Relaxed point defects in MgCdSe2 (I-42d)

Each is one defect in a periodic cell, named by the atoms that it adds and removes. Nearby atoms may have rearranged, and its site needn't be the most stable one. Unless it was free, the lattice is the bulk crystal's, which may come from another functional.

One Mg vacancy (Cd16Mg15Se32), relaxed in r2SCAN+rVV10:
63
Lattice="-12.0118 0 0 0 -12.0118 0 18.0177 18.0177 12.0452" pbc="T T T"
Mg -6.006 -6.006 0.008
Mg 0 -6.006 0.11
Mg -6.006 0 0.122
Se -1.435 -7.592 1.499
Se -7.459 -7.507 1.529
Se -4.552 -4.504 1.529
Se 1.435 -4.42 1.499
Se -7.501 -1.516 1.517
Se -4.511 1.516 1.517
Se -0.843 -0.866 1.569
Se 0.843 0.866 1.569
Cd -2.941 -6.053 3.011
Cd 2.941 -5.959 3.011
Mg -6.022 -2.968 3.001
Mg 0.115 -2.841 3.037
Mg -0.115 2.841 3.037
Mg -5.99 2.968 3.001
Cd 2.868 -0.093 3.052
Cd -2.868 0.093 3.052
Se -1.468 -4.358 4.418
Se -4.439 -1.546 4.436
Se 4.439 1.546 4.436
Se 1.468 4.358 4.418
Se 4.522 -4.446 4.501
Se -4.522 4.446 4.501
Se 1.535 -1.613 4.733
Se -1.535 1.613 4.733
Cd 6.006 0 5.936
Cd 0 6.006 5.916
Mg -2.99 -2.998 5.989
Mg 2.99 2.998 5.989
Cd 6.006 6.006 6.05
Mg 8.933 3.07 6.111
Mg 3.078 8.942 6.111
Cd 0 0 6.152
Se 7.51 1.498 7.523
Se 4.412 4.484 7.502
Se 10.437 4.585 7.514
Se 1.575 7.427 7.514
Se 7.6 7.528 7.502
Se 4.502 10.513 7.523
Se 1.606 1.536 7.584
Se 10.406 10.476 7.584
Cd 11.96 3.04 9.005
Cd 12.063 8.972 9.005
Mg 3.049 11.984 9.022
Mg 8.962 12.04 9.022
Cd 6.087 3.131 9.068
Mg 3.092 6.043 9.066
Mg 8.92 5.969 9.066
Cd 5.924 8.881 9.068
Se 13.474 4.643 10.535
Se 10.55 7.368 10.535
Se 7.425 10.599 10.528
Se 13.513 10.589 10.532
Se 4.587 13.425 10.528
Se 10.51 13.435 10.532
Se 7.401 4.709 10.61
Se 4.611 7.303 10.61
Cd 9.267 9.257 11.698
Cd 14.757 14.766 11.698
Cd 15.082 8.917 11.893
Cd 8.942 15.106 11.893
